Relaxed point defects in FAgSrS (P4/nmm)

Each is one defect in a periodic cell, named by the atoms that it adds and removes. Nearby atoms may have rearranged, and its site needn't be the most stable one. Unless it was free, the lattice is the bulk crystal's, which may come from another functional.

O in place of one F atom (Ag16F15OS16Sr16, charge -1), loosely relaxed in r2SCAN+rVV10:
64
Lattice="-8.0942 -8.0942 0 8.0942 -8.0942 0 0 -8.0942 9.0345" pbc="T T T"
F -3.032 -13.157 0.019
F 0.955 -13.092 0.008
F -5.054 -11.135 0.041
F -1.013 -11.126 0.017
F 3.041 -11.121 0.041
F -2.969 -9.157 0.017
F 1.021 -9.103 0.018
F 5.062 -9.1 0.019
O -5.064 -7.082 0.007
F 3.039 -7.081 0.023
F 1.021 -5.059 0.017
F -2.969 -5.005 0.016
F -1.013 -3.035 0.018
F 0.954 -1.072 0.009
Sr 1.086 -15.175 1.303
Sr -3.122 -7.08 1.299
Sr -3.029 -11.137 1.398
Sr 1.008 -11.119 1.393
Sr 5.065 -11.121 1.397
Sr 1.009 -7.08 1.39
Sr 5.078 -7.081 1.391
Sr 1.007 -3.047 1.393
S -1.011 -17.215 2.784
S -5.059 -13.159 2.793
S -1.011 -13.138 2.785
S 3.022 -13.113 2.812
S -5.073 -9.146 2.812
S -1.009 -9.105 2.783
S 3.035 -9.099 2.792
S -1.009 -5.058 2.784
Ag -0.607 -15.179 4.448
Ag 2.561 -15.178 4.416
Ag 5.016 -13.605 4.429
Ag -3.077 -8.657 4.43
Ag -0.638 -7.082 4.442
Ag 0.959 -17.629 4.46
Ag -3.011 -16.865 4.459
Ag -3.009 -13.489 4.457
Ag -7.062 -12.785 4.483
Ag 0.96 -12.729 4.459
Ag 3.421 -11.151 4.5
Ag 6.677 -11.207 4.478
Ag -4.673 -11.11 4.499
Ag -1.416 -11.052 4.479
Ag 1.033 -9.475 4.482
Ag 2.713 -7.082 4.509
S -2.98 -15.176 6.3
S 0.98 -7.082 6.313
S 1.024 -19.223 6.365
S 1.027 -15.176 6.359
S 5.053 -15.177 6.363
S -3.027 -11.145 6.368
S 1.025 -11.131 6.364
S 5.069 -11.114 6.37
Sr -1.016 -21.242 7.604
Sr -0.997 -17.202 7.605
Sr 3.041 -17.211 7.617
Sr -0.998 -13.15 7.606
Sr 3.042 -13.14 7.618
Sr -1.017 -9.111 7.602
Sr -5.052 -17.117 7.688
Sr -5.05 -13.236 7.69
F -0.997 -15.176 9.033
F 7.076 -15.177 9.027

O in place of one F atom (Ag16F15OS16Sr16, charge +1), loosely relaxed in r2SCAN+rVV10:
64
Lattice="-8.0942 -8.0942 0 8.0942 -8.0942 0 0 -8.0942 9.0345" pbc="T T T"
F -3.014 -13.144 0.04
F 1.025 -13.04 0.016
F -5.019 -11.196 0.047
F -1.019 -11.057 0.037
F 3.076 -11.059 0.046
F 1.043 -9.087 0.005
F 5.081 -9.114 0.04
F -3.066 -9.033 0.022
F -0.968 -7.082 0.034
F 3.084 -7.081 0.019
F -3.064 -5.131 0.023
F 1.043 -5.077 0.004
F -1.018 -3.107 0.038
F 1.025 -1.123 0.017
Sr 1.029 -15.176 1.308
Sr 1.033 -11.089 1.446
Sr 1.069 -7.082 1.432
Sr 5.089 -7.081 1.445
Sr 1.033 -3.075 1.446
Sr -3.015 -11.125 1.456
Sr 5.079 -11.133 1.456
Sr -2.917 -7.082 1.492
S -0.973 -17.203 2.747
S 3.083 -13.212 2.697
S -0.973 -13.149 2.746
S -5.01 -9.045 2.697
S -5.043 -13.177 2.816
S -0.937 -9.082 2.831
S 3.051 -9.082 2.816
S -0.937 -5.082 2.831
Ag -1.046 -19.103 4.53
Ag 1.078 -17.175 4.461
Ag -3.073 -17.097 4.52
Ag -0.965 -15.179 4.519
Ag -3.069 -13.258 4.518
Ag 1.077 -13.182 4.459
Ag 4.984 -13.041 4.5
Ag -1.043 -11.252 4.53
Ag -5.093 -11.198 4.5
Ag 2.997 -11.064 4.5
Ag -3.107 -9.219 4.498
Ag -1.229 -7.082 4.455
Ag 3.115 -15.178 4.566
Ag 0.902 -9.124 4.612
Ag 2.865 -7.083 4.627
Ag 0.901 -5.04 4.613
S 1.043 -19.178 6.267
S -3.016 -15.175 6.291
S 1.069 -15.175 6.263
S 5.176 -15.175 6.296
S 1.041 -11.174 6.267
S 5.104 -11.152 6.269
S -2.989 -11.104 6.267
S 1.14 -7.082 6.586
Sr -5.006 -17.391 7.58
Sr -0.983 -17.166 7.624
Sr 3.068 -17.165 7.627
Sr -0.983 -13.186 7.624
Sr 3.068 -13.186 7.627
Sr -5.005 -12.96 7.581
Sr -1.014 -21.185 7.674
Sr -1.012 -9.167 7.674
O -5.949 -15.176 7.911
F -0.997 -23.27 9.021

O in place of one F atom (Ag16F15OS16Sr16, atomic moments summing to 0.6 μB), loosely relaxed in r2SCAN+rVV10:
64
Lattice="-8.0942 -8.0942 0 8.0942 -8.0942 0 0 -8.0942 9.0345" pbc="T T T"
F -3.023 -13.161 0.012
F 0.981 -13.02 0.028
F 3.049 -11.039 0.046
F -3.06 -9.066 0.009
F 1.024 -9.078 0.004
F 5.071 -9.096 0.012
F -0.989 -7.081 0.021
F 3.051 -7.081 0.028
F -3.063 -5.099 0.01
F 1.023 -5.085 0.002
F 3.047 -3.125 0.047
F 0.981 -1.145 0.028
Sr 1.005 -15.177 1.331
Sr -3.025 -11.137 1.433
Sr 1 -11.082 1.444
Sr 5.069 -11.12 1.434
Sr -2.976 -7.082 1.444
Sr 5.071 -7.081 1.445
Sr 0.999 -3.083 1.444
Sr 1.028 -7.081 1.468
S -1.006 -17.206 2.747
S 3.052 -13.19 2.696
S -1.005 -13.147 2.747
S -5.042 -9.068 2.695
S -5.055 -13.163 2.806
S -1.025 -9.109 2.751
S 3.039 -9.094 2.806
S -1.026 -5.054 2.75
Ag -1.055 -19.132 4.513
Ag 1.066 -17.192 4.459
Ag -3.086 -17.086 4.519
Ag -0.956 -15.178 4.495
Ag 3.083 -15.177 4.52
Ag -3.083 -13.269 4.517
Ag 1.065 -13.163 4.459
Ag 5.087 -13.156 4.487
Ag -1.053 -11.222 4.514
Ag -5.021 -11.139 4.501
Ag 3.073 -11.123 4.501
Ag -3.007 -9.105 4.488
Ag 0.943 -9.148 4.547
Ag 0.942 -5.017 4.547
Ag -0.906 -7.082 4.598
Ag 2.819 -7.082 4.679
S 1.022 -19.185 6.244
S 1.021 -11.167 6.244
S -2.98 -15.175 6.282
S 1.049 -15.175 6.259
S 5.108 -15.175 6.264
S 5.085 -11.165 6.259
S -3.009 -11.094 6.26
S -6.75 -15.177 6.835
Sr -1.002 -21.221 7.63
Sr -5.017 -17.4 7.598
Sr -0.998 -17.176 7.617
Sr 3.052 -17.16 7.615
Sr -0.999 -13.176 7.618
Sr 3.052 -13.191 7.615
Sr -5.018 -12.952 7.598
Sr -1.001 -9.13 7.63
O -5.705 -15.177 8.273
F -1.033 -19.179 9.032
F 7.064 -15.176 9.027
F -1.034 -11.172 9.031
